Relaxed structures from a DFT study of interstitial H in amorphous InGaZnO4

They can include metastable forms and reference structures, such as a clean host or a free molecule. Learned potentials proposed many of the starting structures, and made any amorphous part.

A periodic cell (24 Ga, 1 H, 24 In, 96 O and 24 Zn atoms, charge -1), relaxed in HSE06:
169
Lattice="12.9229 0 0 0 12.9229 0 0 0 12.9229" pbc="T T T"
O 5.755 0.646 0.045
Ga 11.415 2.5 0.026
Ga 6.592 5.168 0.006
O 4.589 5.009 0.076
O 8.422 8.348 0.129
O 9.646 3.093 0.298
Ga 12.764 10.754 0.37
In 3.785 0.543 0.729
O 1.624 3.968 0.833
O 11.358 9.72 0.841
Ga 9.369 6.955 1.006
O 6.496 10.485 0.999
O 10.985 0.243 1.109
O 8.092 5.55 1.152
O 0.209 6.238 1.178
O 8.168 0.001 1.345
In 6.707 8.441 1.301
O 3.475 11.24 1.347
Ga 3.403 4.21 1.355
O 4.622 8.158 1.37
Zn 6.723 1.199 1.63
Ga 1.866 6.988 1.623
Ga 12.886 0.712 1.669
O 0.384 11.799 1.693
O 12.152 2.489 1.774
O 2.045 0.909 2.039
Ga 5.238 11.144 2.086
In 8.89 3.783 2.177
In 12.819 4.496 2.247
Ga 9.651 0.063 2.373
O 6.956 2.956 2.38
O 2.96 5.731 2.425
O 5.194 0.01 2.529
O 10.046 7.65 2.548
Zn 2.075 11.869 2.612
O 2.104 8.518 2.658
Zn 10.737 9.527 2.707
O 3.904 3.154 2.839
O 10.77 4.348 2.982
Ga 3.959 8.608 3.012
H 12.664 7.053 3.186
O 6.834 7.67 3.179
O 10.214 11.472 3.277
O 9.428 1.591 3.483
O 4.987 10.075 3.538
O 12.545 0.699 3.615
Ga 5.629 3.243 3.649
In 2.1 2.216 3.727
Zn 10.45 6.228 3.828
O 12.568 6.301 3.778
In 11.41 2.428 3.949
O 0.527 3.483 3.98
O 5.666 5.002 4.14
Zn 3.893 5.79 4.106
O 8.66 5.197 4.17
Ga 7.088 6.178 4.23
Zn 1.177 9.346 4.172
O 12.13 9.746 4.165
O 1.585 11.253 4.321
Zn 4.837 0.201 4.356
O 4.269 7.697 4.548
In 12.297 11.867 4.625
Zn 6.346 9.025 4.708
O 5.838 1.842 4.815
Zn 7.877 1.399 4.864
O 8.337 9.536 4.851
Zn 9.183 11.213 4.877
O 3.106 1.012 4.995
Zn 0.631 6.206 5.532
O 2.639 5.681 5.634
O 10.483 7.345 5.625
O 7.968 12.519 5.728
Zn 9.348 4.186 5.756
O 7.212 7.168 5.81
O 1.097 8.114 5.758
Zn 11.885 8.706 5.775
O 11.109 3.068 5.94
Ga 8.818 8.137 5.908
O 7.995 2.902 6.034
Zn 3.102 7.67 6.055
O 10.736 11.846 6.118
In 2.481 12.166 6.09
O 4.766 12.338 6.131
Zn 12.823 4.031 6.29
O 1.648 3.072 6.54
O 0.463 12.719 6.45
O 5.933 9.666 6.662
Zn 6.471 11.588 6.727
In 4.566 1.531 6.835
O 2.547 10.242 6.819
Ga 2.854 4.405 6.958
Zn 11.34 6.044 7.069
O 4.486 3.612 7.217
Zn 1.166 9.197 7.54
O 12.193 9.671 7.469
In 9.23 12.476 7.5
O 9.764 4.885 7.586
Zn 4.236 9.966 7.597
Ga 7.699 2.334 7.723
O 8.687 8.512 7.69
O 2.85 0.611 7.817
O 4.066 7.831 7.753
In 6.492 7.967 7.793
O 6.329 1.152 7.884
In 12.169 11.79 7.876
In 1.009 1.655 7.953
O 9.285 1.486 8.16
In 10.819 2.837 8.333
O 12.756 3.541 8.42
O 2.346 5.393 8.457
O 7.507 11.784 8.525
O 6.759 6.087 8.583
O 11.419 7.196 8.614
O 12.042 0.918 8.677
Zn 5.653 4.388 8.66
In 10.414 9.076 8.72
Ga 8.424 5.224 8.856
O 10.29 11.238 8.871
O 7.484 3.629 8.974
Ga 3.012 7.027 9.017
O 1.481 8.114 9.17
O 4.195 10.965 9.253
Zn 0.882 4.659 9.527
O 0.821 11.765 9.484
Ga 6.489 0.095 9.582
Ga 12.755 7.564 9.804
O 6.243 8.722 9.822
In 3.019 12.717 9.798
O 4.835 0.732 10.092
O 1.546 1.533 10.16
O 4.768 3.718 10.248
O 10.126 3.702 10.153
Zn 8.46 10.957 10.157
O 8.878 6.057 10.438
O 9.11 9.088 10.416
O 3.928 6.56 10.53
Ga 5.336 10.206 10.457
O 11.92 9.031 10.56
Zn 0.399 10.345 10.643
In 12.68 0.476 10.665
O 7.453 1.209 10.735
O 12.854 6.014 10.757
In 7.659 7.649 10.925
O 6.609 11.439 10.935
O 1.977 4.418 11.193
Ga 3.798 4.84 11.213
In 8.77 2.632 11.314
In 10.786 5.346 11.261
O 10.683 1.268 11.5
In 5.555 2.157 11.462
O 4.169 9.578 11.781
O 12.036 11.691 11.806
O 2.879 12.426 11.923
O 9.199 11.316 12.014
In 1.747 2.509 12.085
O 7.004 3.614 12.129
In 10.297 9.136 12.12
O 12.184 4.138 12.356
O 6.273 6.934 12.365
In 4.164 7.55 12.36
O 1.263 9.98 12.385
Ga 10.435 12.561 12.38
Ga 0.824 5.435 12.459
O 10.572 6.943 12.543
Ga 2.935 10.708 12.546
O 0.166 1.326 12.633
O 2.245 6.848 12.747
O 3.685 2.46 12.785
Zn 7.304 11.911 12.766

A periodic cell (24 Ga, 24 In, 96 O and 24 Zn atoms), relaxed in r2SCAN:
168
Lattice="12.9229 0 0 0 12.9229 0 0 0 12.9229" pbc="T T T"
O 5.768 0.589 0.007
O 4.575 5.019 0.056
O 8.455 8.315 0.116
O 9.641 3.097 0.224
Ga 12.766 10.72 0.349
In 3.79 0.533 0.713
O 1.656 3.948 0.796
O 11.35 9.701 0.829
O 6.509 10.455 0.929
Ga 9.411 6.931 1.003
O 10.988 0.186 1.056
O 8.11 5.537 1.134
O 0.189 6.225 1.299
O 4.623 8.121 1.348
In 6.717 8.403 1.261
O 3.486 11.22 1.323
O 8.158 12.899 1.3
Ga 3.419 4.221 1.364
Ga 12.894 0.661 1.632
Zn 6.732 1.202 1.582
Ga 1.844 6.972 1.649
O 12.061 2.399 1.741
O 0.391 11.75 1.691
O 2.028 0.894 1.996
In 12.794 4.343 2.046
Ga 5.276 11.15 2.022
In 8.902 3.763 2.139
Ga 9.644 0.038 2.318
O 6.94 2.952 2.328
O 2.97 5.733 2.447
O 5.217 0.013 2.49
O 10.087 7.594 2.569
O 2.105 8.544 2.595
Zn 2.102 11.855 2.591
Zn 10.757 9.473 2.683
O 3.909 3.117 2.808
Ga 3.949 8.663 2.948
O 10.833 4.423 2.962
O 6.848 7.649 3.16
O 10.25 11.482 3.256
O 9.396 1.612 3.403
O 4.988 10.114 3.499
O 12.598 0.698 3.595
Ga 5.628 3.216 3.62
In 2.115 2.179 3.722
In 11.374 2.386 3.886
O 0.528 3.479 3.896
Zn 10.391 6.186 3.879
Zn 1.125 9.337 4.05
O 5.689 4.983 4.107
O 8.657 5.12 4.141
Zn 3.98 5.861 4.09
O 12.116 9.727 4.123
Ga 7.111 6.152 4.206
Zn 4.874 0.125 4.322
O 1.596 11.215 4.287
O 4.275 7.772 4.511
Zn 6.303 9.022 4.647
In 12.293 11.851 4.575
Zn 7.857 1.397 4.833
O 5.838 1.805 4.786
O 8.257 9.602 4.799
Zn 9.19 11.232 4.832
O 3.14 0.928 4.936
Zn 1.064 6.248 5.494
O 10.409 7.437 5.53
O 2.817 5.624 5.618
O 12.287 5.577 5.637
Zn 9.36 4.109 5.713
O 1.112 8.154 5.672
Zn 11.895 8.689 5.737
O 7.985 12.534 5.695
O 7.208 7.15 5.784
O 11.08 2.958 5.899
Ga 8.755 8.218 5.86
O 7.968 2.883 6.033
Zn 12.913 3.783 5.988
Zn 3.209 8.152 6.018
In 2.515 12.097 6.041
O 10.744 11.831 6.089
O 4.8 12.267 6.106
O 1.759 3.008 6.407
O 0.503 12.68 6.411
O 5.944 9.64 6.62
O 2.656 10.095 6.732
Zn 6.535 11.537 6.662
In 4.608 1.473 6.801
Ga 2.949 4.346 6.934
Zn 11.077 6.15 7.022
O 4.562 3.55 7.225
O 12.221 9.651 7.424
Zn 1.175 9.199 7.534
In 9.245 12.471 7.486
O 9.724 4.834 7.55
Zn 4.343 10.046 7.635
Ga 7.721 2.308 7.73
O 4.127 7.823 7.734
O 8.68 8.506 7.663
O 2.876 0.551 7.769
In 6.46 7.909 7.767
In 12.179 11.778 7.837
O 6.37 1.1 7.863
In 1.048 1.635 7.881
O 9.313 1.478 8.178
O 12.819 3.573 8.247
In 10.878 2.829 8.26
O 2.33 5.364 8.373
O 7.522 11.725 8.488
O 12.073 0.922 8.621
O 6.764 6.03 8.585
O 11.423 7.178 8.573
Zn 5.684 4.342 8.673
In 10.424 9.072 8.69
Ga 8.43 5.184 8.858
Ga 3.038 6.987 8.944
O 10.32 11.233 8.864
O 7.528 3.564 9.046
O 1.491 8.066 9.108
O 4.168 10.941 9.28
O 0.843 11.731 9.442
Zn 0.887 4.62 9.477
Ga 6.493 0.045 9.55
Ga 12.765 7.525 9.772
O 6.231 8.687 9.799
In 3.009 12.707 9.785
O 4.839 0.708 10.046
O 1.553 1.528 10.104
O 10.233 3.672 10.125
Zn 8.443 10.907 10.119
O 4.75 3.673 10.213
O 8.887 6.004 10.444
O 9.109 9.051 10.377
O 3.904 6.526 10.497
O 11.932 9.002 10.517
Ga 5.328 10.159 10.465
In 12.683 0.451 10.621
Zn 0.404 10.322 10.612
O 7.466 1.137 10.727
O 12.852 5.971 10.733
In 7.66 7.615 10.902
O 6.602 11.407 10.899
In 8.759 2.632 11.199
O 1.962 4.4 11.154
Ga 3.794 4.802 11.186
In 10.79 5.317 11.285
O 10.68 1.227 11.442
In 5.563 2.119 11.435
O 4.154 9.541 11.776
O 12.047 11.654 11.768
O 2.846 12.419 11.911
In 1.775 2.478 12.044
O 9.19 11.265 11.971
O 7.001 3.596 12.092
In 10.297 9.126 12.091
In 4.142 7.502 12.343
Ga 10.426 12.513 12.323
Ga 0.836 5.449 12.446
O 6.275 6.915 12.351
O 1.259 9.939 12.355
O 12.191 4.157 12.479
O 10.625 6.936 12.544
Ga 2.924 10.69 12.525
O 0.162 1.319 12.597
O 3.717 2.444 12.743
Zn 7.295 11.914 12.711
O 2.191 6.83 12.752
Ga 11.383 2.436 12.881
Ga 6.604 5.146 12.91
